Relaxed point defects in Si2S2O3 (C2/c)

Each is one defect in a periodic cell, named by the atoms that it adds and removes. Nearby atoms may have rearranged, and its site needn't be the most stable one. Unless it was free, the lattice is the bulk crystal's, which may come from another functional.

One Si vacancy (O24S16Si15, charge -2), loosely relaxed in r2SCAN:
55
Lattice="0 -9.978 0 9.0166 -4.989 0.0518 -1.2395 0 10.8519" pbc="T T T"
S 5.725 -9.158 0.091
S 5.783 -3.488 0.1
S 2.167 -7.426 0.976
Si 0.865 -0.927 1.996
O 1.038 -9.377 2.192
Si 5.74 -3.426 2.227
Si 5.652 -8.862 2.255
O 5.892 -7.236 2.43
O 8.411 -6.491 2.518
O 2.005 -4.72 2.597
O 6.537 -12.109 2.717
O 7.126 -9.513 2.71
Si 1.582 -6.289 2.72
O 4.2 -3.329 2.661
O 1.893 -2.024 2.688
O 4.411 -9.494 2.912
O 6.427 -4.72 2.876
O -0.012 -6.347 2.973
Si 6.946 -6.234 3.102
Si 2.665 -3.339 3.143
Si 7.474 -10.953 3.321
O 2.339 -6.8 4.099
S 2.387 -8.33 4.762
S 7.038 -6.518 5.231
S 2.662 -3.325 5.296
S 5.071 -11.065 5.505
S 7.19 -10.875 5.455
S 0.472 -8.579 5.49
S 0.591 -3.82 5.458
S 5.079 -5.878 5.627
Si 5.092 -11.453 7.587
Si 0.636 -8.88 7.577
Si 0.522 -3.981 7.579
Si 5.043 -6.35 7.683
O 1.155 -10.396 7.779
O 5.639 -12.943 7.889
O 5.491 -7.888 7.902
O 0.963 -5.461 8.043
O 8.026 -8.662 8.085
O 3.598 -11.291 8.159
O -0.868 -8.745 8.165
O 3.531 -6.076 8.189
O 1.552 -2.941 8.25
O 6.073 -10.405 8.325
O 1.633 -7.917 8.42
O 6.092 -5.43 8.519
Si 2.062 -11.43 8.625
Si 6.635 -13.898 8.737
Si 6.526 -8.889 8.651
Si 2.056 -6.4 8.801
S 1.898 -11.06 10.69
S 6.529 -8.591 10.721
S -0.187 -1.549 10.731
S 6.642 -13.315 10.766
S 2.168 -5.959 10.864

One Si vacancy (O24S16Si15, charge -1, atomic moments summing to 0.7 μB), loosely relaxed in r2SCAN:
55
Lattice="0 -9.978 0 9.0166 -4.989 0.0518 -1.2395 0 10.8519" pbc="T T T"
S 3.402 -6.022 0.064
S 5.752 -9.166 0.194
S 5.758 -3.964 0.152
S 1.362 -6.577 0.288
Si 1.047 -0.984 2.107
Si 5.709 -3.599 2.243
O 1.385 -9.436 2.305
Si 5.671 -8.708 2.257
Si 1.302 -6.178 2.355
O 6.324 -12.119 2.524
O 6.055 -7.172 2.547
O 4.079 -8.953 2.609
O 1.777 -4.664 2.647
O 8.583 -6.443 2.687
O 4.187 -3.659 2.748
O 2.109 -2.024 2.794
O -0.214 -6.344 2.856
O 6.602 -4.677 3.042
O 6.691 -9.645 3.105
O 2.459 -7.092 3.146
Si 2.669 -3.455 3.247
Si 7.12 -6.183 3.282
Si 7.272 -11.142 3.395
S 2.932 -8.502 3.662
S 7.115 -6.581 5.364
S 2.645 -3.522 5.371
S 7.167 -11.592 5.463
S 0.566 -3.883 5.522
S 5.073 -11.035 5.604
S 0.723 -8.099 5.598
S 5.102 -6.024 5.648
Si 0.643 -8.732 7.522
Si 0.545 -3.954 7.639
Si 5.06 -11.412 7.681
O 1.092 -10.297 7.745
Si 5.109 -6.366 7.734
O 5.572 -12.914 7.987
O 5.538 -7.896 8.024
O 1.061 -5.393 8.132
O 3.566 -11.163 8.213
O 8.052 -8.693 8.193
O -0.855 -8.604 8.205
O 1.525 -2.838 8.249
O 3.615 -6.088 8.272
O 6.072 -10.414 8.459
O 1.649 -7.904 8.546
O 6.185 -5.406 8.468
Si 2.003 -11.311 8.587
Si 6.665 -13.857 8.736
Si 6.562 -8.911 8.753
Si 2.123 -6.398 8.814
S 1.897 -11.01 10.684
S 6.586 -13.469 10.83
S 6.566 -8.576 10.855
S -0.157 -1.508 10.854

One O vacancy (O23S16Si16, charge -2), loosely relaxed in r2SCAN:
55
Lattice="0 -9.978 0 9.0166 -4.989 0.0518 -1.2395 0 10.8519" pbc="T T T"
S 1.202 -6.507 0.13
S 5.628 -3.857 0.119
S 1.224 -1.037 0.216
S 5.896 -9.039 0.266
Si 5.726 -3.721 2.245
Si 1.212 -6.561 2.275
Si 5.864 -8.82 2.392
Si 1.477 -1.094 2.375
O 6.148 -12.222 2.69
O 6.413 -7.316 2.707
O 2.203 -2.517 2.718
O 8.694 -11.663 2.755
O 4.32 -9.102 2.757
O 2.092 -7.808 2.769
O 1.857 -5.158 2.773
O 6.827 -4.755 2.8
O 4.268 -4.143 2.802
O -0.08 -1.285 2.892
O 6.912 -9.802 3.114
Si 2.762 -9.205 3.328
Si 7.374 -6.17 3.335
Si 2.747 -3.917 3.29
Si 7.274 -11.348 3.526
S 2.711 -9.522 5.357
S 0.443 -8.227 5.377
S 2.713 -3.834 5.412
S 7.373 -11.768 5.533
S 5.039 -10.596 5.467
S 7.212 -6.237 5.452
S 5.107 -6.079 5.519
S 0.655 -3.395 5.523
Si 5.002 -11.113 7.449
Si 0.446 -8.661 7.386
Si 5.013 -6.226 7.632
Si 0.533 -3.677 7.618
O 5.409 -12.659 7.832
O 0.903 -10.18 7.819
O 0.978 -5.176 7.99
O 3.516 -10.885 8.124
O 8.023 -8.415 8.122
O 5.478 -7.703 8.059
O 3.494 -5.966 8.102
O 7.999 -13.412 8.151
O 1.494 -7.72 8.242
O 6.004 -5.165 8.331
O 6.046 -10.219 8.37
O 1.529 -2.658 8.381
Si 6.471 -13.608 8.582
Si 1.995 -11.09 8.582
Si 1.993 -6.256 8.629
Si 6.545 -8.734 8.698
S 6.408 -13.239 10.69
S 2.016 -10.639 10.673
S 2.013 -6.012 10.75
S 6.646 -8.396 10.799

One O vacancy (O23S16Si16, charge -1, atomic moments summing to 0.6 μB), loosely relaxed in r2SCAN:
55
Lattice="0 -9.978 0 9.0166 -4.989 0.0518 -1.2395 0 10.8519" pbc="T T T"
S 1.178 -6.442 0.103
S 5.639 -3.858 0.137
S 5.833 -8.925 0.2
S 1.202 -1.074 0.156
Si 1.205 -6.584 2.235
Si 5.803 -8.789 2.322
Si 5.725 -3.743 2.264
Si 1.424 -1.191 2.3
O 2.155 -2.602 2.647
O 8.684 -11.675 2.725
O 4.283 -9.145 2.743
O 2.01 -7.895 2.704
O 6.332 -7.297 2.694
O 6.123 -12.241 2.751
O 1.89 -5.245 2.828
O 6.84 -4.753 2.833
O 4.267 -4.165 2.806
O -0.115 -1.34 2.857
O 6.874 -9.785 2.995
Si 2.707 -9.285 3.198
Si 7.345 -6.199 3.327
Si 2.742 -3.957 3.287
Si 7.271 -11.297 3.43
S 2.586 -9.58 5.279
S 0.45 -8.449 5.392
S 7.189 -6.34 5.442
S 2.741 -3.745 5.4
S 7.395 -11.475 5.503
S 5.095 -6.109 5.517
S 0.693 -3.295 5.548
S 5.204 -10.444 5.593
Si 0.458 -8.714 7.465
Si 5.056 -11.062 7.583
Si 5.021 -6.225 7.629
Si 0.567 -3.665 7.632
O 5.467 -12.618 7.84
O 0.934 -10.215 7.884
O 0.984 -5.189 7.942
O 5.514 -7.694 8.06
O 3.502 -5.974 8.101
O 8.009 -13.417 8.159
O 3.543 -10.858 8.152
O 8.068 -8.394 8.171
O 1.513 -7.722 8.215
O 5.996 -5.145 8.322
O 1.599 -2.691 8.417
O 6.094 -10.188 8.501
Si 6.481 -13.61 8.611
Si 2.035 -11.123 8.642
Si 1.999 -6.248 8.615
Si 6.589 -8.677 8.758
S 6.421 -13.24 10.713
S 2.021 -10.664 10.722
S 1.996 -5.975 10.73
S 6.611 -8.279 10.845

One S vacancy (O24S15Si16, charge -2), relaxed in r2SCAN:
55
Lattice="0 -9.978 0 9.0166 -4.989 0.0518 -1.2395 0 10.8519" pbc="T T T"
S 1.246 -6.647 0.095
S 5.684 -4.019 0.119
S 1.191 -1.36 0.153
S 5.937 -9.154 0.314
Si 1.271 -6.279 2.212
Si 5.722 -3.738 2.23
Si 1.314 -1.1 2.286
Si 5.822 -8.81 2.413
O 1.651 -4.702 2.419
O 6.225 -12.226 2.562
O 1.808 -9.631 2.673
O 6.354 -7.302 2.688
O -0.243 -6.553 2.709
O 4.291 -8.982 2.763
O 4.226 -4.039 2.758
O -0.184 -1.429 2.818
O 2.404 -7.15 2.907
O 6.778 -4.75 2.905
O 2.32 -2.224 2.886
O 6.859 -9.795 3.191
Si 2.697 -3.75 3.206
Si 7.299 -11.34 3.425
Si 7.316 -6.202 3.351
Si 2.849 -8.639 3.635
S 0.348 -8.206 5.334
S 2.583 -4.131 5.293
S 7.319 -11.989 5.442
S 5.089 -6.403 5.511
S 7.227 -6.327 5.463
S 0.579 -3.503 5.479
S 4.939 -10.792 5.552
Si 0.441 -8.672 7.361
Si 5.005 -11.168 7.54
Si 5.011 -6.328 7.624
Si 0.518 -3.688 7.591
O 0.991 -10.18 7.665
O 5.413 -12.707 7.945
O 0.99 -5.175 7.983
O 8.006 -13.479 8.139
O 8.019 -8.43 8.134
O 3.499 -5.997 8.073
O 3.538 -10.878 8.213
O 5.455 -7.763 8.198
O 1.487 -7.717 8.172
O 6.02 -5.231 8.235
O 1.527 -2.65 8.304
O 6.095 -10.275 8.397
Si 6.484 -13.704 8.602
Si 1.991 -11.093 8.558
Si 2 -6.266 8.609
Si 6.568 -8.788 8.766
S 1.911 -10.649 10.634
S 6.489 -13.471 10.726
S 2.052 -6.134 10.722
S 6.714 -8.549 10.865

One S vacancy (O24S15Si16, charge -1, atomic moments summing to 0.6 μB), loosely relaxed in r2SCAN:
55
Lattice="0 -9.978 0 9.0166 -4.989 0.0518 -1.2395 0 10.8519" pbc="T T T"
S 1.26 -6.581 0.124
S 5.76 -4.053 0.092
S 1.196 -1.431 0.113
S 5.764 -9.056 0.206
Si 1.208 -6.188 2.22
Si 5.706 -3.687 2.186
Si 1.197 -1.125 2.227
Si 5.666 -8.699 2.312
O 6.176 -12.153 2.475
O 1.643 -4.645 2.466
O 1.647 -9.614 2.593
O 6.171 -7.184 2.584
O 8.698 -11.408 2.735
O 4.196 -3.94 2.703
O -0.304 -1.455 2.736
O 4.157 -8.921 2.778
O 6.733 -4.675 2.949
O 2.25 -2.151 2.907
O 2.266 -7.116 2.991
O 6.711 -9.684 3.071
Si 2.69 -3.668 3.215
Si 7.202 -11.207 3.309
Si 7.208 -6.176 3.298
Si 2.659 -8.644 3.479
S 2.638 -3.98 5.319
S 7.114 -11.663 5.386
S 0.611 -8.363 5.388
S 7.171 -6.456 5.406
S 5.087 -6.136 5.55
S 0.579 -3.597 5.511
S 5.1 -10.868 5.589
Si 0.605 -8.748 7.388
Si 0.561 -3.805 7.63
Si 5.093 -11.274 7.651
Si 5.092 -6.315 7.67
O 1.064 -10.277 7.766
O 5.564 -12.795 7.938
O 1.038 -5.297 7.993
O -0.876 -8.536 8.079
O 5.528 -7.819 8.055
O 3.591 -11.023 8.183
O 8.074 -8.532 8.205
O 3.591 -6.007 8.17
O 1.638 -7.818 8.267
O 1.591 -2.78 8.331
O 6.156 -5.31 8.35
O 6.122 -10.32 8.468
Si 6.646 -13.773 8.645
Si 2.048 -11.23 8.604
Si 2.084 -6.333 8.662
Si 6.587 -8.808 8.773
S 1.983 -10.846 10.701
S 6.567 -13.448 10.756
S 2.073 -6.076 10.772
S 6.569 -8.47 10.871

One interstitial Si atom (O24S16Si17, charge +2), loosely relaxed in r2SCAN:
57
Lattice="0 -9.978 0 9.0166 -4.989 0.0518 -1.2395 0 10.8519" pbc="T T T"
S 5.679 -8.582 0.05
S 1.253 -6.374 0.141
S 1.148 -1.57 0.095
S 5.747 -3.921 0.206
Si 5.677 -8.485 2.212
Si 1.215 -6.042 2.249
Si 1.2 -1.083 2.212
O 1.631 -9.524 2.403
Si 5.738 -3.591 2.366
O 6.195 -12.048 2.566
O 1.673 -4.533 2.58
O 6.769 -9.528 2.745
O 4.182 -8.835 2.668
O 6.137 -7.021 2.71
O -0.3 -6.305 2.712
O -0.296 -1.38 2.749
O 4.229 -3.865 2.81
O 2.311 -2.03 2.875
O 2.249 -7.043 2.963
O 6.804 -4.56 3.083
Si 7.215 -10.991 3.25
Si 2.682 -8.575 3.214
Si 2.723 -3.537 3.292
Si 7.249 -6.084 3.426
S 2.651 -8.948 5.29
S 5.033 -11.525 5.44
S 7.125 -11.084 5.366
S 2.678 -3.705 5.402
S 0.67 -8.24 5.509
S 7.359 -6.369 5.525
S 0.573 -3.87 5.496
S 5.454 -5.536 5.876
Si 4.952 -11.559 7.548
Si 0.573 -8.867 7.516
Si 0.561 -4.025 7.607
O 0.973 -10.427 7.651
Si 5.132 -6.416 7.751
O 5.597 -7.938 7.889
O 1.091 -5.486 8.012
O 8.051 -13.684 8.12
O 5.411 -13.041 8.081
O 3.483 -11.216 8.086
O 8.055 -8.83 8.14
O 6.01 -10.525 8.199
O 3.63 -6.209 8.25
O 1.6 -7.994 8.43
O 1.479 -2.925 8.353
Si 1.945 -11.374 8.531
Si 6.541 -9.062 8.563
Si 6.604 -13.859 8.736
Si 2.106 -6.49 8.739
O 6.139 -5.524 8.876
S 1.814 -10.697 10.562
S 6.518 -8.788 10.691
S 2.093 -6.12 10.836
Si 6.326 -5.927 10.789
S 6.613 -13.452 10.871

One interstitial Si atom (O24S16Si17, charge +1, atomic moments summing to 0.6 μB), loosely relaxed in r2SCAN:
57
Lattice="0 -9.978 0 9.0166 -4.989 0.0518 -1.2395 0 10.8519" pbc="T T T"
S 5.714 -8.952 0.065
S 1.229 -1.695 0.141
S 1.38 -5.755 0.157
S 5.137 -4.17 0.322
Si 5.66 -8.571 2.156
Si 1.158 -1.114 2.192
O 1.555 -9.526 2.309
Si 1.281 -5.874 2.274
Si 5.677 -3.563 2.309
O 6.299 -12.058 2.423
O 6.098 -7.054 2.506
O 4.144 -8.88 2.56
O -0.243 -6.171 2.709
O 2.241 -7.052 2.792
O 8.674 -6.414 2.774
O 6.709 -9.527 2.91
O 6.775 -4.586 2.926
O 1.762 -4.481 2.918
O 2.269 -1.93 3.023
Si 2.644 -8.585 3.062
O 4.287 -3.643 3.105
Si 7.246 -11.013 3.226
Si 7.169 -6.117 3.293
Si 2.761 -3.381 3.528
S 2.68 -8.977 5.124
S 0.586 -8.894 5.236
S 7.199 -11.334 5.333
S 7.143 -6.457 5.4
S 5.097 -11.208 5.498
S 2.706 -3.43 5.635
S 0.656 -3.963 5.669
S 5.314 -5.476 5.83
Si 0.58 -9.208 7.301
Si 5.065 -11.325 7.614
O 8.043 -13.948 7.758
O 0.986 -10.703 7.767
Si 5.029 -6.259 7.767
Si 0.628 -4.115 7.769
O 5.774 -7.657 7.926
O 1.622 -8.178 7.989
O 5.686 -12.755 8.054
O 3.556 -11.197 8.143
O 0.958 -5.639 8.187
O 5.994 -10.214 8.323
O 3.51 -6.308 8.256
O -0.851 -3.709 8.254
O 1.71 -3.135 8.472
Si 2.062 -11.541 8.638
Si 6.771 -13.727 8.681
Si 6.627 -8.794 8.696
Si 1.996 -6.763 8.68
O 5.822 -5.207 8.921
S 7.251 -13.49 10.693
S 1.995 -11.04 10.706
Si 5.769 -5.057 10.739
S 6.519 -8.43 10.785
S 1.838 -6.972 10.78

One interstitial O atom (O25S16Si16, charge -2), loosely relaxed in r2SCAN:
57
Lattice="0 -9.978 0 9.0166 -4.989 0.0518 -1.2395 0 10.8519" pbc="T T T"
S 5.77 -8.963 0.142
S 1.237 -6.41 0.135
S 5.786 -3.956 0.186
O 8.277 -5.81 1.626
Si 5.738 -8.495 2.234
Si 1.221 -6.049 2.231
Si 0.83 -0.96 2.167
Si 5.723 -3.578 2.294
O 1.581 -9.452 2.361
O 6.187 -12.019 2.546
O 1.653 -4.536 2.539
O 2.151 -1.978 2.498
O 6.257 -7.037 2.59
O 4.203 -8.795 2.683
O -0.289 -6.316 2.722
O 4.16 -3.714 2.685
O 6.753 -9.527 2.971
O 2.27 -7.023 2.967
Si 7.476 -5.994 3.129
Si 2.632 -3.367 3.094
Si 2.666 -8.591 3.157
O 6.683 -4.512 3.154
Si 7.222 -11.027 3.274
O 0.033 -1.275 3.649
S 2.597 -3.377 5.238
S 2.65 -8.988 5.253
S 7.217 -11.27 5.383
S 7.063 -6.382 5.371
S 5.12 -11.171 5.506
S 0.543 -3.831 5.46
S 0.648 -8.445 5.562
S 5.029 -5.961 5.617
Si 5.096 -11.466 7.605
Si 0.616 -8.933 7.619
Si 5.112 -6.41 7.641
Si 0.585 -4.036 7.557
O 1.088 -10.46 7.802
O 5.6 -12.968 7.885
O 5.582 -7.944 7.881
O 1.076 -5.526 7.96
O 3.585 -11.248 8.074
O -0.886 -8.675 8.15
O -0.915 -3.807 8.089
O 1.608 -2.996 8.245
O 3.626 -6.221 8.274
O 6.08 -10.443 8.375
O 1.65 -8.001 8.465
O 6.131 -5.455 8.487
Si 2.072 -11.464 8.607
Si 6.621 -13.917 8.719
Si 6.588 -8.93 8.67
Si 2.118 -6.479 8.742
S 2.06 -11.098 10.656
S 6.591 -8.443 10.723
S 6.551 -13.327 10.75
S 2.073 -6.014 10.811
S -0.026 -1.256 10.758

One interstitial O atom (O25S16Si16, charge -1, atomic moments summing to 0.6 μB), loosely relaxed in r2SCAN:
57
Lattice="0 -9.978 0 9.0166 -4.989 0.0518 -1.2395 0 10.8519" pbc="T T T"
S 5.772 -8.921 0.147
S 1.238 -6.416 0.14
S 5.772 -3.925 0.17
O 8.298 -5.829 1.529
Si 0.84 -0.944 2.134
Si 5.75 -8.498 2.239
Si 1.224 -6.06 2.233
O 1.598 -9.451 2.344
Si 5.705 -3.548 2.271
O 1.649 -4.545 2.544
O 2.108 -1.987 2.523
O 6.179 -12.003 2.554
O 6.27 -7.04 2.643
O 4.22 -8.79 2.701
O -0.283 -6.336 2.731
O 4.152 -3.703 2.689
O 6.783 -9.517 2.963
O 2.282 -7.023 2.975
Si 7.481 -5.952 2.984
O 6.678 -4.507 3.109
Si 2.619 -3.375 3.092
Si 2.674 -8.59 3.155
Si 7.233 -11.024 3.276
O -0.03 -1.195 3.613
S 2.585 -3.378 5.244
S 2.651 -8.99 5.258
S 7.215 -11.252 5.387
S 7.06 -6.238 5.442
S 5.114 -11.202 5.49
S 0.539 -3.879 5.453
S 0.663 -8.416 5.578
S 5.073 -6.056 5.641
Si 5.087 -11.489 7.59
Si 0.619 -8.925 7.636
Si 0.578 -4.049 7.566
Si 5.115 -6.439 7.739
O 1.078 -10.459 7.799
O 5.581 -12.998 7.872
O 5.583 -7.969 7.913
O 1.072 -5.536 7.962
O 3.577 -11.256 8.054
O 8.092 -8.807 8.136
O -0.893 -8.674 8.141
O 1.596 -2.996 8.231
O 3.615 -6.227 8.281
O 6.078 -10.476 8.362
O 1.648 -8.005 8.497
O 6.139 -5.454 8.507
Si 2.07 -11.468 8.592
Si 6.622 -13.902 8.73
Si 6.591 -8.977 8.688
Si 2.104 -6.479 8.769
S 2.086 -11.099 10.644
S 6.611 -8.495 10.737
S 0.013 -1.261 10.748
S 6.543 -13.292 10.75
S 2.069 -5.987 10.825

One interstitial S atom (O24S17Si16, charge +2), loosely relaxed in r2SCAN:
57
Lattice="0 -9.978 0 9.0166 -4.989 0.0518 -1.2395 0 10.8519" pbc="T T T"
S 1.226 -6.38 0.114
S 3.303 -5.859 0.064
S 5.749 -3.828 0.116
Si 5.439 -8.502 1.965
Si 0.901 -1.091 2.016
O 1.297 -9.497 2.237
Si 1.061 -5.954 2.184
Si 5.588 -3.478 2.213
O 5.824 -6.966 2.302
O 3.899 -8.808 2.381
O 1.566 -4.474 2.531
O 6.083 -11.986 2.645
O 8.413 -6.332 2.592
O 4.04 -3.606 2.614
O 8.554 -11.112 2.716
O 6.47 -9.408 2.819
Si 2.413 -8.56 2.889
O 1.969 -1.923 2.909
O 1.991 -7.028 3.004
O 6.485 -4.542 3.046
Si 6.91 -6.091 3.119
Si 7.056 -10.85 3.205
Si 2.562 -3.402 3.201
S 2.466 -9.345 5.003
S 6.954 -6.672 5.201
S 2.676 -3.635 5.309
S 7.097 -10.852 5.373
S 5.077 -11.237 5.617
S 4.375 -8.873 5.644
S 0.597 -3.732 5.594
S 4.982 -6.256 5.654
S 0.951 -8.182 5.76
Si 0.73 -4.06 7.691
Si 5.174 -11.494 7.804
Si 0.786 -8.916 7.816
Si 5.239 -6.471 7.823
O 5.707 -12.994 7.938
O 1.227 -10.458 7.857
O 5.823 -7.952 7.981
O 1.272 -5.558 7.956
O -0.743 -8.661 8.238
O 3.697 -11.232 8.327
O -0.735 -3.845 8.309
O 6.239 -10.472 8.405
O 3.78 -6.258 8.435
O 6.319 -5.448 8.411
O 1.757 -3.012 8.359
Si 2.151 -11.479 8.73
O 1.787 -8 8.685
Si 6.754 -13.916 8.775
Si 6.754 -8.989 8.801
Si 2.243 -6.455 8.893
S 6.609 -13.456 10.847
S 1.937 -11.08 10.798
S 4.412 -8.994 10.778
S -0.143 -1.632 10.828
S 6.52 -8.626 10.87

One interstitial S atom (O24S17Si16, charge +1, atomic moments summing to 0.7 μB), loosely relaxed in r2SCAN:
57
Lattice="0 -9.978 0 9.0166 -4.989 0.0518 -1.2395 0 10.8519" pbc="T T T"
S 3.332 -5.925 0.022
S 7.879 -13.415 0.123
S 1.244 -6.371 0.086
S 5.786 -3.862 0.152
Si 0.931 -1.099 1.97
Si 5.466 -8.521 2.072
O 1.331 -9.51 2.187
Si 1.072 -5.961 2.162
Si 5.611 -3.495 2.234
O 3.911 -8.815 2.434
O 5.865 -6.991 2.418
O 8.445 -6.349 2.546
O 1.593 -4.49 2.526
O 6.098 -11.988 2.609
O 4.066 -3.643 2.639
O 8.556 -11.092 2.66
O 2.007 -1.938 2.847
O 6.474 -9.437 2.938
Si 2.411 -8.583 2.926
O 1.983 -7.044 2.975
O 6.536 -4.541 3.055
Si 6.979 -6.085 3.168
Si 2.581 -3.41 3.196
Si 7.08 -10.895 3.254
S 2.371 -9.33 5.013
S 7.119 -6.539 5.262
S 2.646 -3.605 5.308
S 7.179 -11.09 5.378
S 0.556 -3.861 5.519
S 5.14 -11.562 5.576
S 0.649 -8.311 5.666
S 4.035 -8.58 5.768
S 5.241 -5.827 5.759
Si 0.668 -4.068 7.633
Si 5.153 -11.555 7.717
Si 0.742 -8.88 7.747
O 1.2 -10.422 7.806
O 5.796 -7.895 7.946
Si 5.298 -6.373 7.851
O 1.258 -5.533 7.946
O 5.7 -13.015 8.109
O 3.666 -11.285 8.243
O 6.148 -10.454 8.326
O -0.732 -8.633 8.348
O -0.797 -3.874 8.252
O 1.657 -2.978 8.28
O 3.802 -6.169 8.401
O 1.826 -7.975 8.535
Si 2.121 -11.463 8.646
O 6.367 -5.462 8.639
Si 6.683 -8.993 8.732
Si 2.268 -6.442 8.82
Si 6.782 -13.901 8.916
S 1.937 -11.086 10.727
S 6.518 -8.656 10.825
S -0.138 -1.642 10.782
S 4.418 -9.004 10.866

Si in place of one O atom (O23S16Si17, charge +2), loosely relaxed in r2SCAN:
56
Lattice="0 -9.978 0 9.0166 -4.989 0.0518 -1.2395 0 10.8519" pbc="T T T"
S 5.869 -8.739 0.22
S 1.17 -6.61 0.162
S 5.789 -4.167 0.224
S 1.314 -10.673 0.306
Si 0.207 -8.666 0.952
Si 5.846 -8.455 2.326
Si 1.257 -6.127 2.337
Si 5.807 -3.543 2.299
O 6.253 -11.977 2.421
O 1.862 -4.666 2.52
Si 1.485 -10.751 2.58
O 6.403 -6.975 2.679
O 4.318 -8.76 2.783
O -0.257 -6.278 2.796
O 4.328 -3.841 2.836
O 2.169 -7.321 2.881
O 2.355 -2.095 2.886
O 6.846 -9.49 3.043
O 6.908 -4.447 3.048
O -0.06 -1.103 2.973
Si 7.229 -11.022 3.316
Si 2.793 -8.763 3.324
Si 2.808 -3.591 3.31
Si 7.391 -5.942 3.444
S 7.124 -11.431 5.375
S 0.579 -8.853 5.371
S 2.702 -8.745 5.449
S 2.75 -3.896 5.396
S 5.127 -10.768 5.516
S 5.121 -6.341 5.52
S 7.238 -6.189 5.537
S 0.687 -3.554 5.629
Si 4.97 -11.336 7.541
Si 0.424 -9.067 7.463
O 5.377 -12.915 7.641
Si 4.999 -6.558 7.618
Si 0.578 -3.961 7.706
O 0.819 -10.563 7.919
O 7.938 -13.692 7.997
O 5.504 -8.021 8.032
O 3.456 -11.143 8.072
O 3.486 -6.336 8.119
O 0.991 -5.479 8.071
O 8.049 -8.746 8.152
O 1.451 -8.055 8.184
Si 6.401 -13.901 8.365
O 5.938 -5.446 8.357
O 6.028 -10.513 8.467
Si 1.989 -6.605 8.607
O 1.549 -2.984 8.583
Si 1.98 -11.409 8.659
Si 6.573 -9.003 8.731
S 6.271 -13.146 10.437
S 2.109 -10.663 10.681
S 6.704 -8.539 10.799
S 2.006 -6.614 10.772

Si in place of one S atom (O24S15Si17, charge +2), loosely relaxed in r2SCAN:
56
Lattice="0 -9.978 0 9.0166 -4.989 0.0518 -1.2395 0 10.8519" pbc="T T T"
S 3.32 -11.222 0.13
S 3.275 -5.804 0.11
S 5.74 -3.873 0.058
S 1.21 -6.355 0.215
S 1.212 -1.512 0.219
Si 5.516 -8.443 1.76
O 3.946 -8.59 2.062
O 6.033 -6.939 2.079
Si 5.67 -3.522 2.179
Si 1.081 -5.947 2.292
Si 1.086 -1.066 2.295
O 6.127 -12.012 2.597
O 1.51 -9.513 2.618
O 1.606 -4.459 2.601
O 4.144 -3.727 2.649
O 6.407 -9.409 2.709
O 8.56 -11.059 2.833
O 8.578 -6.347 2.824
Si 2.67 -8.474 3.025
O 6.624 -4.56 2.988
O 2.042 -6.988 3.094
Si 7.003 -6.121 3.075
O 2.159 -1.968 3.104
Si 7.016 -10.816 3.178
Si 2.688 -3.484 3.284
S 6.755 -6.941 5.08
Si 3.465 -8.726 5.23
S 6.907 -10.625 5.341
S 2.81 -3.822 5.38
S 4.717 -6.711 5.505
S 4.823 -10.711 5.611
S 0.728 -3.737 5.629
S 1.478 -8.595 5.923
O 5.671 -12.846 7.645
Si 5.102 -11.354 7.75
Si 5.077 -6.554 7.72
Si 0.759 -4.072 7.718
Si 0.775 -9.007 7.935
O 5.774 -7.975 7.897
O -0.82 -8.739 7.966
O 1.178 -5.602 8.017
O 6.068 -5.355 8.047
O 1.085 -10.559 8.197
O -0.739 -3.761 8.208
O 3.648 -11.197 8.369
O 6.227 -10.433 8.401
O 3.644 -6.414 8.389
Si 6.643 -13.874 8.467
O 1.803 -3.089 8.464
Si 6.771 -8.942 8.742
Si 2.152 -11.557 8.899
O 1.594 -8.028 8.91
Si 2.131 -6.497 8.974
S 6.57 -13.506 10.572
S 4.518 -9.02 10.631
S 6.596 -8.515 10.779

Si in place of one S atom (O24S15Si17, charge +1, atomic moments summing to 0.6 μB), relaxed in r2SCAN:
56
Lattice="0 -9.978 0 9.0166 -4.989 0.0518 -1.2395 0 10.8519" pbc="T T T"
S 3.338 -5.835 0.116
S 5.728 -3.951 0.115
S 1.192 -1.412 0.15
S 1.256 -6.311 0.175
Si 5.563 -8.548 1.868
O 6.084 -7.034 2.124
Si 5.666 -3.582 2.22
Si 1.088 -1.002 2.243
O 4.016 -8.71 2.259
Si 1.143 -5.934 2.252
O 6.193 -12.084 2.57
O 1.498 -9.458 2.615
O 1.594 -4.429 2.61
O 4.134 -3.722 2.682
O 8.635 -11.145 2.764
O 6.512 -9.507 2.76
O 8.597 -6.334 2.79
O 2.153 -6.941 3.019
O 2.184 -1.923 2.996
Si 2.681 -8.469 3.131
Si 7.024 -6.181 3.122
O 6.577 -4.637 3.051
Si 7.11 -10.931 3.204
Si 2.67 -3.433 3.277
S 6.754 -7.005 5.107
S 7.096 -10.937 5.34
Si 3.165 -8.612 5.423
S 2.753 -3.663 5.389
S 4.759 -6.501 5.52
S 5.007 -11.051 5.556
S 0.661 -3.809 5.582
S 1.101 -8.187 5.849
Si 5.112 -11.45 7.672
Si 5.111 -6.546 7.696
Si 0.699 -4.019 7.688
O 5.594 -12.975 7.836
Si 0.73 -8.854 7.837
O 5.688 -8.027 7.878
O 1.138 -10.408 7.983
O -0.851 -8.677 8.116
O 1.203 -5.504 8.056
O 6.186 -5.46 8.177
O -0.807 -3.77 8.183
O 3.65 -11.187 8.27
O 6.221 -10.507 8.356
O 3.682 -6.32 8.371
O 1.691 -2.956 8.385
Si 6.64 -13.94 8.613
Si 6.699 -9 8.694
Si 2.127 -11.43 8.756
O 1.632 -7.96 8.838
Si 2.174 -6.438 8.949
S 6.563 -13.565 10.709
S 4.476 -9.064 10.697
S 6.552 -8.56 10.74
S 2.052 -11.077 10.849
